Crystal record: Fr2YInI6 (Fm-3m)

The starting structure is a guess, made by putting other elements into another crystal's structure, with its cell estimated from like compounds, by learned potentials and a fit to DFT's volumes.

We optimised the atoms and lattice with plane-wave r2SCAN in our DFT code, keeping the symmetry. For comparison we relaxed it with the hybrid HSE06 (VASP), PBEsol (our DFT code) and LDA+SOC (VASP).

Computing times, on virtual CPUs of a shared AMD EPYC server
Method | k-points | One run
r2SCAN (our DFT code) | 3×3×3 | 33 s on 1 CPU
PBEsol (our DFT code) | 3×3×3 | 27 s on 1 CPU
LDA+SOC (VASP) | 3×3×3 | not given
r2SCAN+D3(BJ)-ATM (our DFT code) | 3×3×3 | 24 s on 1 CPU
DD-RSH-CAM (our DFT code) | 2×2×2 | 70 s on 2 CPUs
HSE06 (VASP) | 2×2×2 | not given
One run is the wall time to compute the 10-atom cell from scratch, at fixed geometry with those k-points, plus any analysis of its bands, orbitals and charges, which differs between methods. One run of DD-RSH-CAM (our DFT code) leaves out the run for its permittivity. Semilocal runs correct the energies, forces and stresses of HSE06 (VASP) for a coarse k-mesh, and a single run's time leaves them out.

The formation energy's elemental references include the I2 molecule. The HSE06 k-mesh is coarse, which can put its gap about 0.05 eV off.

Cubic, Fm-3m (No. 225), with a = 12.674 Å
Y 4a (0, 0, 0)
In 4b (0, 0, 1/2)
I 24e (0, 0, 0.2382)
Fr 8c (1/4, 1/4, 1/4)

Y has 6 I at 3.02 Å; In has 6 I at 3.32 Å.

Property | r2SCAN | HSE06 | PBEsol | LDA+SOC
Band gap (eV) | 2.73 | 3.28 | 2.18 | n/a
Formation energy (eV/atom) | −1.617 | −1.494 | −1.431 | n/a
Volume per atom (Å³) | 50.89 | 51.73 | 48.26 | 45.61
Harmonic-mean electron mass (m_e) | 0.582 | n/a | 0.480 | n/a
Harmonic-mean hole mass (m_e) | 0.49 | n/a | 0.44 | n/a
Long-wavelength refractive index | 1.97 | n/a | 2.11 | n/a
Highest TO phonon at Γ (cm⁻¹) | 156 | 155 | 160 | n/a

In r2SCAN the gap is direct; the valence edge is mainly I p and In s. SOGGA11 in the program VASP disagrees on the volume per atom, giving 65.26 Å³.

At 0 K, r2SCAN finds a vibration that is very soft or unstable.